Relaxed structures from a DFT study of interstitial O near the interface of amorphous HfO2 on amorphous In3GaZn2O8

They can include metastable forms and reference structures, such as a clean host or a free molecule. Learned potentials proposed many of the starting structures, and made any amorphous part.

A periodic cell (Ga10Hf40In30O161Zn20), relaxed in r2SCAN:
261
Lattice="11 0 0 0 11 0 0 0 26.6804" pbc="T T T"
O 7.902 0.979 -0.002
O 4.334 5.739 0.32
In 1.689 9.285 0.292
O 4.995 0.049 0.53
Ga 0.819 4.118 0.722
O 3.436 8.271 0.703
O 10.454 5.444 0.869
In 9.621 1.862 0.956
Zn 4.99 1.923 1.067
O 0.303 7.818 1.147
O 6.988 5.383 1.415
O 7.45 9.657 1.439
Zn 6.91 7.508 1.567
In 9.632 9.403 1.823
O 0.534 2.68 1.908
In 4.762 9.538 1.949
O 0.704 10.229 1.921
O 1.906 5.075 1.978
Zn 7.206 0.473 2.118
In 1.787 0.996 2.136
In 3.637 6.52 2.088
O 8.776 7.436 2.188
In 8.847 5.265 2.344
O 3.5 2.203 2.392
Zn 5.925 4.173 2.443
Ga 0.696 6.479 2.412
O 9.223 0.431 2.474
O 6.353 2.312 2.506
O 9.08 3.202 2.752
O 5.308 7.665 2.8
O 3.091 10.444 3.014
Zn 2.991 3.828 3.321
O 2.091 7.366 3.26
O 5.787 10.762 3.425
O 4.562 5.04 3.455
O 10.542 5.796 3.67
Zn 4.289 0.942 3.767
In 1.536 9.25 3.81
O 10.316 9.16 3.937
Zn 7.697 2.391 3.961
In 10.937 3.511 3.963
O 0.702 1.347 4.186
O 7.846 5.6 4.244
In 9.961 0.189 4.518
In 9.148 7.425 4.523
In 5.714 6.569 4.688
O 1.845 3.842 4.875
O 7.19 8.075 4.94
O 8.012 0.674 4.962
In 6.539 9.952 5.194
O 3.566 1.46 5.419
O 7.034 3.069 5.672
O 9.77 3.684 5.656
O 3.811 6.877 5.744
Ga 8.044 4.645 5.849
O 1.779 9.101 5.863
In 1.591 1.479 6.137
O 4.595 9.737 6.207
In 2.592 5.24 6.257
O 6.246 5.45 6.357
O 10.799 0.165 6.475
O 9.827 7.983 6.453
Ga 3.334 8.43 6.603
Ga 4.25 0.455 6.828
Zn 5.446 3.579 6.844
In 7.584 1.414 6.985
Zn 0.202 9.243 6.99
O 7.057 10.414 7.109
O 5.507 1.629 7.44
O 8.741 5.396 7.44
O 0.965 5.606 7.436
O 3.762 4.17 7.537
In 10.499 4.081 7.663
O 2.691 0.453 7.792
O 0.863 2.42 7.908
Ga 9.101 7.17 7.888
O 9.039 2.377 8.067
Zn 6.48 6.011 8.153
O 2.987 8.109 8.443
In 10.452 0.748 8.493
O 7.503 7.608 8.735
O 8.973 10.137 8.686
O 6.35 4.04 8.787
O 0.547 9.762 8.911
Zn 1.388 6.668 8.99
In 6.852 9.675 9.003
O 10.351 7.049 9.261
Zn 5.405 1.339 9.424
Zn 2.135 2.112 9.363
In 2.646 10.018 9.394
In 4.372 4.455 9.565
O 4.838 10.427 9.582
O 7.267 1.128 9.704
In 8.019 3.351 9.765
O 10.04 4.255 9.797
O 5.346 6.397 9.754
O 3.997 2.465 9.928
O 9.096 9.798 10.121
O 2.696 5.634 10.167
Ga 10.671 8.706 10.325
O 10.386 1.198 10.498
In 3.748 7.394 10.594
O 2.275 0.554 10.717
Ga 9.778 5.901 10.789
O 1.296 7.772 10.782
In 7.011 7.09 11.036
O 7.969 5.247 11.14
O 6.514 9.1 11.05
O 1.64 3.03 11.162
In 8.491 0.603 11.29
O 9.159 7.592 11.422
In 10.613 3.041 11.621
O 3.436 9.154 11.581
Ga 5.062 10.133 11.589
Zn 0.74 0.372 11.826
O 8.49 2.707 11.781
In 3.549 1.96 11.96
O 4.038 4.095 12.103
In 2.042 4.87 12.06
O 10.914 9.639 12.115
O 5.417 0.89 12.224
O 10.864 5.23 12.179
O 5.286 6.827 12.461
In 1.441 8.322 12.827
Zn 8.095 4.269 12.91
O 8.048 10.638 13.029
O 10.803 1.485 13.147
In 9.187 8.777 13.146
Ga 4.988 5.168 13.215
O 2.304 6.467 13.454
O 2.609 0.985 13.568
O 5.176 9.842 13.643
O 6.413 4.163 13.751
O 1.234 3.887 13.927
O 10.734 7.543 13.956
O 7.696 7.702 14.049
Zn 5.828 8.021 13.955
Hf 6.363 0.394 14.207
O 9.263 4.636 14.404
Hf 0.088 5.624 14.391
Zn 3.383 10.374 14.372
Zn 9.792 0.713 14.708
Hf 1.189 2.035 14.681
O 2.282 8.765 14.74
O 4.357 5.313 14.985
O 5.234 1.939 15.055
O 8.082 0.42 15.388
Hf 3.138 6.944 15.403
O 0.486 10.929 15.38
Zn 8.326 6.714 15.527
O 10.437 2.42 15.676
Hf 5.854 3.908 15.721
O 4.904 7.969 15.671
O 1.54 5.813 15.959
O 5.837 10.753 16.149
O 2.478 2.403 16.211
O 7.52 2.807 16.346
O 10.042 5.972 16.268
O 3.112 10.756 16.312
Hf 9.277 3.893 16.411
O 7.002 5.442 16.361
Hf 1.373 9.735 16.662
Hf 4.359 1.24 16.82
O 7.661 7.939 17.035
Hf 5.828 8.93 17.186
Hf 7.811 0.93 17.312
O 4.713 3.414 17.314
O 2.526 7.823 17.331
O 10.819 8.299 17.38
O 0.12 4.096 17.618
O 9.505 10.685 17.648
Hf 0.642 6.425 17.696
Hf 2.003 3.32 17.9
O 8.63 4.636 18.221
O 5.958 1.28 18.29
O 9.235 2.06 18.281
Hf 7.095 6.02 18.331
Hf 9.05 8.813 18.321
O 5.321 7.381 18.413
O 4.515 9.89 18.527
O 7.244 10.036 18.504
O 1.304 10.661 18.478
O 3.375 1.905 18.659
O 2.196 5.159 18.747
O 0.901 2.121 19.123
Hf 10.493 0.552 19.235
O 5.995 4.825 19.348
Hf 3.599 8.14 19.329
Hf 5.252 3.006 19.414
Hf 10.045 3.662 19.443
O 10.681 5.857 19.522
O 8.361 7.186 19.483
O 1.476 7.702 19.737
O 10.02 9.482 19.995
Hf 5.928 10.706 20.026
Hf 2.523 0.662 20.059
O 6.835 2.426 20.49
Hf 1.536 5.761 20.641
O 3.633 6.592 20.645
O 4.533 1.034 20.707
O 9.838 1.925 20.726
O 2.743 9.688 20.71
O 8.729 4.497 20.759
O 5.136 9.057 20.925
O 0.665 0.17 21.005
O 0.499 3.977 21.044
O 4.303 3.684 21.122
Hf 9.303 6.349 21.142
Hf 0.719 9.068 21.178
O 7.373 10.678 21.373
O 2.32 1.915 21.695
O 0.113 6.978 21.891
Hf 7.487 3.458 21.986
Hf 0.348 2.126 22.073
O 8.038 7.62 22.09
Hf 4.426 5.491 22.181
O 6.435 5.191 22.38
O 2.288 5.62 22.524
Hf 4.157 2.148 22.636
Hf 3.94 9.134 22.571
Hf 8.212 9.534 22.661
O 1.986 8.569 22.807
O 10.225 9.407 22.8
O 4.2 0.039 23.105
O 8.874 5.385 23.11
O 6.193 2.343 23.256
O 8.888 2.6 23.291
O 4.82 7.351 23.259
O 4.06 4.061 23.604
O 0.621 0.657 23.737
O 0.447 3.225 23.807
Hf 7.271 6.589 23.8
Hf 1.399 6.87 23.787
O 7.257 8.647 24.258
O 8.61 10.912 24.283
Hf 9.741 4.166 24.513
O 3.225 1.855 24.555
Hf 7.506 1.71 24.706
Hf 10.512 10.251 24.691
O 10.966 5.896 24.847
O 3.786 9.19 24.833
O 6.133 0.182 24.952
O 5.782 5.799 25.001
O 2.826 6.299 25.038
O 0.601 8.487 25.233
Hf 4.115 0.117 25.253
Hf 1.19 1.877 25.291
O 8.054 3.525 25.498
O 8.423 6.341 25.523
Hf 3.862 4.314 25.573
Hf 4.508 7.382 25.584
Hf 7.299 9.854 26.06
O 10.809 0.575 26.204
O 10.608 3.14 26.19
Hf 10.121 7.098 26.243
O 9.3 9.099 26.231
O 5.312 3.158 26.326
O 2.164 3.53 26.273
Zn 6.771 4.708 26.315
O 2.35 0.296 26.451
O 6.042 8.284 26.593

A periodic cell (Ga10Hf40In30O161Zn20), relaxed in r2SCAN:
261
Lattice="11 0 0 0 11 0 0 0 26.6804" pbc="T T T"
O 4.329 5.725 0.328
In 1.712 9.263 0.289
O 5.044 10.975 0.53
Ga 0.847 4.07 0.736
O 3.458 8.249 0.736
In 9.614 1.843 0.919
O 10.532 5.395 0.911
Zn 5.025 1.848 1.052
O 0.377 7.796 1.125
O 6.978 5.29 1.43
Zn 6.899 7.408 1.431
O 7.444 9.612 1.463
O 8.848 7.31 1.579
In 9.633 9.356 1.782
O 0.544 2.613 1.882
O 1.931 4.997 2.039
In 4.803 9.482 1.986
O 0.718 10.194 1.97
In 1.834 0.957 2.072
In 3.664 6.468 2.115
Zn 7.216 0.381 2.237
In 8.864 5.26 2.319
O 9.241 0.391 2.411
O 3.537 2.159 2.405
Zn 5.895 4.078 2.411
Ga 0.729 6.444 2.378
O 6.356 2.222 2.522
O 9.104 3.197 2.752
O 5.38 7.584 2.773
O 3.111 10.412 3.034
O 2.12 7.312 3.265
Zn 3.02 3.773 3.358
O 4.596 4.982 3.473
O 5.803 10.651 3.513
O 10.533 5.866 3.66
Zn 4.339 0.89 3.768
In 1.563 9.196 3.818
Zn 7.714 2.405 3.938
O 10.263 9.07 3.885
In 10.959 3.494 3.959
O 0.665 1.433 4.217
O 7.917 5.617 4.239
In 9.988 0.165 4.396
In 5.813 6.523 4.657
In 9.258 7.362 4.687
O 8.009 0.642 4.864
O 1.881 3.809 4.935
O 7.29 8.058 4.909
In 6.667 9.923 5.313
O 3.65 1.435 5.43
O 7.107 3.056 5.667
O 9.826 3.728 5.672
O 3.97 6.814 5.793
O 1.927 8.818 5.828
Ga 8.105 4.634 5.861
In 1.691 1.6 6.122
O 0.398 10.739 6.165
In 2.655 5.242 6.289
O 4.758 9.715 6.328
O 6.334 5.427 6.36
O 10.165 0.506 6.575
O 9.898 7.969 6.562
Ga 3.509 8.37 6.645
Ga 4.31 0.443 6.859
In 7.731 1.398 6.918
Zn 5.531 3.54 6.889
Zn 0.464 8.966 7.075
O 7.456 10.347 7.204
O 5.649 1.552 7.418
O 3.82 4.125 7.539
O 8.789 5.364 7.466
O 1.024 5.577 7.48
In 10.544 4.032 7.71
O 2.773 0.452 7.824
O 0.87 2.341 7.921
Ga 9.111 7.115 7.945
O 9.06 2.373 8.147
Zn 6.472 6.02 8.156
O 3.029 8.109 8.459
In 10.389 0.622 8.66
O 6.365 4.04 8.817
O 7.523 7.61 8.756
O 0.563 9.775 8.863
Zn 1.393 6.678 9.04
In 7.073 9.753 9.131
O 10.382 7.054 9.278
Zn 5.455 1.332 9.418
Zn 2.146 2.076 9.373
In 2.701 10.01 9.423
In 4.373 4.444 9.588
O 4.936 10.411 9.604
O 7.307 1.103 9.758
In 8.037 3.349 9.796
O 10.062 4.278 9.831
O 5.348 6.391 9.752
O 9.127 10.047 9.765
O 4.025 2.443 9.919
O 2.699 5.653 10.199
Ga 10.544 8.803 10.295
O 10.47 1.256 10.581
In 3.766 7.394 10.631
O 2.292 0.545 10.727
O 1.278 7.89 10.748
Ga 9.795 5.94 10.804
In 6.997 7.09 11.04
O 6.601 9.112 11.147
O 1.667 3.038 11.182
O 7.999 5.285 11.177
In 8.588 0.579 11.313
O 9.162 7.688 11.349
O 3.48 9.176 11.571
Ga 5.112 10.148 11.587
In 10.633 3.087 11.673
O 8.506 2.714 11.797
Zn 0.803 0.399 11.914
In 3.564 1.962 11.96
O 4.064 4.1 12.09
In 2.062 4.869 12.092
O 10.852 9.7 12.089
O 5.421 0.908 12.249
O 10.88 5.281 12.19
O 5.258 6.835 12.455
In 1.386 8.341 12.799
Zn 8.094 4.266 12.926
In 9.146 8.794 13.136
O 8.065 10.671 13.061
O 10.787 1.51 13.184
Ga 4.994 5.176 13.221
O 2.275 6.491 13.448
O 2.571 0.983 13.551
O 5.18 9.86 13.658
O 6.413 4.175 13.767
O 1.212 3.898 13.935
O 10.698 7.57 13.94
O 7.678 7.655 14.003
Zn 5.819 8.037 13.95
Hf 6.351 0.421 14.219
O 9.273 4.636 14.406
Hf 0.08 5.652 14.398
Zn 3.373 10.38 14.36
Zn 9.772 0.719 14.726
Hf 1.171 2.043 14.708
O 2.257 8.78 14.712
O 4.335 5.327 14.975
O 5.21 1.957 15.065
O 8.062 0.44 15.41
Hf 3.12 6.97 15.392
O 0.471 10.94 15.388
Zn 8.306 6.73 15.529
O 10.429 2.425 15.703
Hf 5.834 3.924 15.735
O 4.889 7.985 15.665
O 1.526 5.839 15.958
O 2.469 2.419 16.223
O 5.817 10.773 16.16
O 10.026 5.993 16.267
O 3.096 10.769 16.301
O 7.502 2.828 16.354
Hf 9.269 3.908 16.415
O 6.974 5.467 16.363
Hf 1.363 9.746 16.67
Hf 4.34 1.251 16.831
O 7.645 7.965 17.021
Hf 5.806 8.946 17.186
Hf 7.79 0.95 17.328
O 4.692 3.429 17.325
O 2.509 7.847 17.322
O 10.804 8.315 17.385
O 0.113 4.118 17.62
Hf 0.631 6.443 17.706
O 9.481 10.703 17.657
Hf 1.994 3.338 17.915
O 8.618 4.658 18.214
O 5.937 1.292 18.303
O 9.219 2.081 18.285
Hf 7.076 6.034 18.333
Hf 9.032 8.828 18.322
O 5.303 7.395 18.414
O 4.489 9.903 18.528
O 7.22 10.045 18.51
O 1.289 10.677 18.479
O 3.359 1.915 18.67
O 2.182 5.178 18.757
O 0.885 2.137 19.127
Hf 10.477 0.566 19.239
O 5.979 4.838 19.348
Hf 3.587 8.149 19.344
Hf 5.236 3.019 19.427
Hf 10.03 3.678 19.443
O 10.664 5.871 19.525
O 8.342 7.202 19.479
O 1.46 7.711 19.737
O 10.001 9.494 19.997
Hf 5.901 10.706 20.031
Hf 2.502 0.671 20.069
O 6.818 2.443 20.498
O 4.513 1.036 20.719
O 9.82 1.938 20.725
O 8.701 4.508 20.741
Hf 1.513 5.776 20.66
O 3.613 6.602 20.666
O 2.719 9.697 20.719
O 5.101 9.049 20.918
O 0.643 0.18 21.007
O 0.478 3.989 21.048
O 4.28 3.691 21.13
Hf 9.281 6.356 21.141
Hf 0.699 9.074 21.186
O 7.339 10.676 21.382
O 2.301 1.921 21.704
O 0.088 6.98 21.896
Hf 7.477 3.476 21.993
Hf 0.324 2.137 22.079
O 8.011 7.62 22.088
Hf 4.391 5.488 22.201
O 6.402 5.197 22.384
O 2.257 5.634 22.547
Hf 4.144 2.139 22.641
Hf 3.909 9.123 22.575
Hf 8.2 9.534 22.66
O 1.959 8.559 22.813
O 10.214 9.402 22.795
O 4.184 0.02 23.113
O 8.844 5.376 23.092
O 6.18 2.349 23.255
O 8.882 2.61 23.281
O 4.809 7.358 23.279
O 4.03 4.043 23.612
O 0.609 0.663 23.731
O 0.438 3.238 23.811
Hf 7.24 6.589 23.797
Hf 1.347 6.871 23.828
O 7.264 8.651 24.262
O 8.606 10.919 24.26
Hf 9.726 4.187 24.524
O 3.213 1.827 24.559
Hf 7.509 1.699 24.686
Hf 10.506 10.239 24.688
O 6.117 0.182 24.936
O 10.917 5.904 24.893
O 3.733 9.182 24.856
O 5.743 5.774 24.999
O 2.794 6.293 25.056
O 0.588 8.498 25.244
Hf 4.111 0.1 25.26
Hf 1.178 1.879 25.277
O 8.056 3.496 25.508
O 8.379 6.269 25.503
Hf 3.871 4.3 25.582
Hf 4.474 7.371 25.591
Hf 7.276 9.872 26.072
O 10.836 0.553 26.205
O 10.603 3.124 26.18
O 9.286 9.131 26.203
O 2.175 3.51 26.272
Zn 6.777 4.697 26.295
Hf 10.021 7.102 26.335
O 5.302 3.134 26.352
O 2.377 0.303 26.52
O 6.032 8.274 26.552
O 7.904 0.954 26.651

A periodic cell (Ga10Hf40In30O161Zn20), relaxed in r2SCAN:
261
Lattice="11 0 0 0 11 0 0 0 26.6804" pbc="T T T"
O 4.319 5.728 0.321
In 1.706 9.248 0.25
O 5.024 10.998 0.527
Ga 0.826 4.068 0.737
O 3.457 8.261 0.721
In 9.595 1.836 0.944
O 10.509 5.39 0.911
Zn 5.024 1.869 1.062
O 0.384 7.781 1.108
O 6.958 5.307 1.437
Zn 6.887 7.428 1.439
O 7.428 9.635 1.46
O 8.838 7.326 1.559
In 9.597 9.386 1.791
O 0.526 2.613 1.907
O 0.688 10.198 1.901
In 1.828 0.951 2.028
O 1.919 4.988 2.029
In 4.783 9.504 1.98
In 3.66 6.479 2.104
Zn 7.207 0.401 2.254
In 8.844 5.283 2.326
O 3.513 2.172 2.392
Ga 0.718 6.434 2.369
O 9.222 0.412 2.479
O 6.338 2.245 2.541
Zn 5.898 4.103 2.452
O 9.063 3.208 2.74
O 5.364 7.605 2.761
O 3.088 10.44 3.016
O 2.115 7.315 3.223
Zn 3.007 3.791 3.331
O 4.575 5.003 3.486
O 5.773 10.682 3.495
O 10.519 5.866 3.652
In 1.5 9.205 3.698
Zn 4.311 0.923 3.775
In 10.912 3.472 3.915
O 10.22 9.077 3.861
Zn 7.692 2.415 3.972
O 0.65 1.335 4.233
O 7.909 5.625 4.254
In 9.927 0.132 4.528
In 5.778 6.572 4.672
In 9.252 7.37 4.709
O 7.276 8.086 4.847
O 7.947 0.666 4.918
O 1.842 3.825 4.91
In 6.614 9.924 5.292
O 3.73 1.633 5.436
O 7.102 3.079 5.706
O 9.833 3.694 5.653
O 3.889 6.924 5.707
O 1.652 8.782 5.685
Ga 8.098 4.648 5.875
In 1.693 1.82 5.994
In 2.649 5.326 6.248
O 4.638 9.765 6.191
O 6.318 5.489 6.372
O 10.369 0.029 6.537
Ga 3.284 8.497 6.507
O 9.861 7.981 6.573
Ga 4.327 0.488 6.764
Zn 5.516 3.559 6.869
O 2.135 10.938 6.947
In 7.709 1.369 6.97
Zn 0.295 9.306 6.957
O 7.328 10.323 7.208
O 5.629 1.575 7.434
O 3.81 4.183 7.493
O 8.823 5.344 7.462
O 1.04 5.565 7.476
In 10.579 4.04 7.692
O 0.933 2.346 7.901
Ga 9.155 7.087 7.959
O 2.984 0.423 8.091
O 9.109 2.369 8.091
Zn 6.388 6.064 8.179
O 2.898 8.136 8.286
In 10.438 0.651 8.518
O 6.344 4.098 8.809
O 7.544 7.555 8.784
O 0.544 9.805 8.89
Zn 1.5 6.772 8.966
In 7.047 9.677 9.13
O 10.445 7.05 9.291
Zn 5.428 1.295 9.415
Zn 2.122 2.036 9.432
In 4.327 4.471 9.548
In 2.663 9.761 9.625
O 7.307 1.207 9.703
In 8.027 3.359 9.749
O 9.074 10.039 9.729
O 5.003 10.372 9.669
O 10.068 4.268 9.81
O 5.282 6.434 9.838
O 4.02 2.454 9.915
O 2.66 5.653 10.237
Ga 10.527 8.832 10.246
O 10.478 1.233 10.493
O 1.391 8.046 10.713
O 2.341 0.478 10.759
Ga 9.823 5.928 10.787
In 7.025 7.06 11.014
In 3.778 7.192 11.129
In 8.575 0.568 11.23
O 1.664 2.98 11.204
O 8.027 5.263 11.177
O 6.693 9.09 11.225
O 9.192 7.67 11.337
In 10.614 3.054 11.602
Ga 5.194 10.129 11.61
O 3.58 9.154 11.661
Zn 0.783 0.401 11.849
O 8.514 2.695 11.765
In 3.604 1.927 11.96
O 4.061 4.08 12.118
In 2.046 4.805 12.122
O 10.83 9.704 12.073
O 10.89 5.259 12.188
O 5.471 0.903 12.265
O 5.411 6.764 12.558
In 1.359 8.361 12.802
Zn 8.063 4.215 12.904
O 10.832 1.52 13.148
In 9.14 8.812 13.095
O 8.127 10.739 13.055
O 2.598 6.604 13.205
Ga 5.002 5.106 13.279
O 2.627 1.004 13.585
O 5.242 9.866 13.703
O 6.414 4.093 13.808
O 10.724 7.521 13.884
O 1.234 3.937 13.968
Zn 5.89 8.05 13.999
O 7.743 7.709 14.076
Hf 6.385 0.443 14.233
Zn 3.402 10.373 14.344
O 9.213 4.602 14.414
Hf 10.987 5.604 14.387
Zn 9.778 0.718 14.654
Hf 1.187 2.037 14.696
O 2.254 8.78 14.694
O 4.327 5.303 15.014
O 5.206 1.939 15.102
O 8.092 0.444 15.416
Hf 3.152 6.996 15.359
O 0.485 10.948 15.376
Zn 8.301 6.722 15.573
O 10.431 2.426 15.665
O 4.909 7.986 15.681
Hf 5.825 3.903 15.781
O 1.497 5.926 15.846
O 2.464 2.388 16.235
O 5.868 10.78 16.197
O 10.008 5.963 16.266
O 3.121 10.73 16.297
O 7.489 2.812 16.386
Hf 9.262 3.87 16.43
O 6.955 5.463 16.383
Hf 1.367 9.748 16.664
Hf 4.347 1.214 16.856
O 7.649 7.954 17.05
Hf 5.822 8.949 17.211
Hf 7.795 0.925 17.334
O 2.523 7.838 17.304
O 4.662 3.416 17.354
O 10.812 8.301 17.375
O 0.143 4.115 17.596
Hf 0.653 6.429 17.667
O 9.489 10.692 17.666
Hf 2.024 3.323 17.92
O 8.628 4.654 18.217
O 5.947 1.284 18.328
O 9.246 2.085 18.259
Hf 9.05 8.816 18.334
Hf 7.08 6.029 18.35
O 5.312 7.398 18.433
O 4.496 9.912 18.534
O 7.234 10.035 18.533
O 1.295 10.678 18.474
O 3.365 1.886 18.682
O 2.191 5.192 18.724
O 0.897 2.141 19.13
Hf 10.489 0.569 19.236
Hf 3.594 8.153 19.35
Hf 5.24 3.008 19.445
Hf 10.05 3.683 19.436
O 5.983 4.826 19.354
O 10.677 5.875 19.506
O 8.349 7.197 19.491
O 1.475 7.722 19.736
O 10.011 9.491 20.001
Hf 5.91 10.713 20.046
Hf 2.506 0.67 20.087
O 6.826 2.442 20.512
Hf 1.523 5.784 20.642
O 4.519 1.043 20.735
O 9.827 1.945 20.716
O 8.715 4.503 20.736
O 3.619 6.597 20.657
O 2.723 9.701 20.728
O 5.102 9.055 20.926
O 0.643 0.182 21.009
O 0.489 3.997 21.04
O 4.273 3.695 21.132
Hf 9.291 6.351 21.141
Hf 0.703 9.075 21.191
O 7.346 10.682 21.392
O 2.299 1.925 21.714
O 0.095 6.983 21.886
Hf 7.488 3.485 22
Hf 0.321 2.147 22.082
O 8.023 7.614 22.092
Hf 4.39 5.495 22.204
O 6.402 5.201 22.382
O 2.256 5.639 22.535
Hf 4.144 2.148 22.649
Hf 3.906 9.131 22.584
Hf 8.202 9.529 22.663
O 1.96 8.56 22.817
O 10.215 9.406 22.795
O 4.179 0.03 23.117
O 8.843 5.364 23.085
O 6.18 2.36 23.259
O 8.883 2.61 23.29
O 4.802 7.363 23.278
O 4.026 4.053 23.614
O 0.599 0.671 23.727
O 0.428 3.249 23.814
Hf 7.243 6.586 23.799
Hf 1.341 6.867 23.823
O 7.262 8.647 24.26
O 8.597 10.919 24.261
Hf 9.714 4.199 24.542
O 3.208 1.841 24.563
Hf 7.504 1.706 24.689
Hf 10.495 10.249 24.689
O 6.112 0.187 24.935
O 10.917 5.907 24.898
O 3.729 9.191 24.854
O 5.742 5.781 24.998
O 2.79 6.297 25.05
O 0.574 8.502 25.228
Hf 4.105 0.112 25.263
Hf 1.163 1.887 25.274
O 8.041 3.502 25.512
O 8.385 6.254 25.494
Hf 3.855 4.3 25.583
Hf 4.473 7.375 25.586
Hf 7.27 9.878 26.069
O 10.82 0.566 26.202
O 10.59 3.12 26.192
O 9.28 9.141 26.203
O 5.293 3.138 26.344
O 2.161 3.507 26.28
Zn 6.758 4.697 26.307
Hf 10.013 7.113 26.34
O 2.36 0.308 26.506
O 6.029 8.282 26.545
O 7.897 0.958 26.657
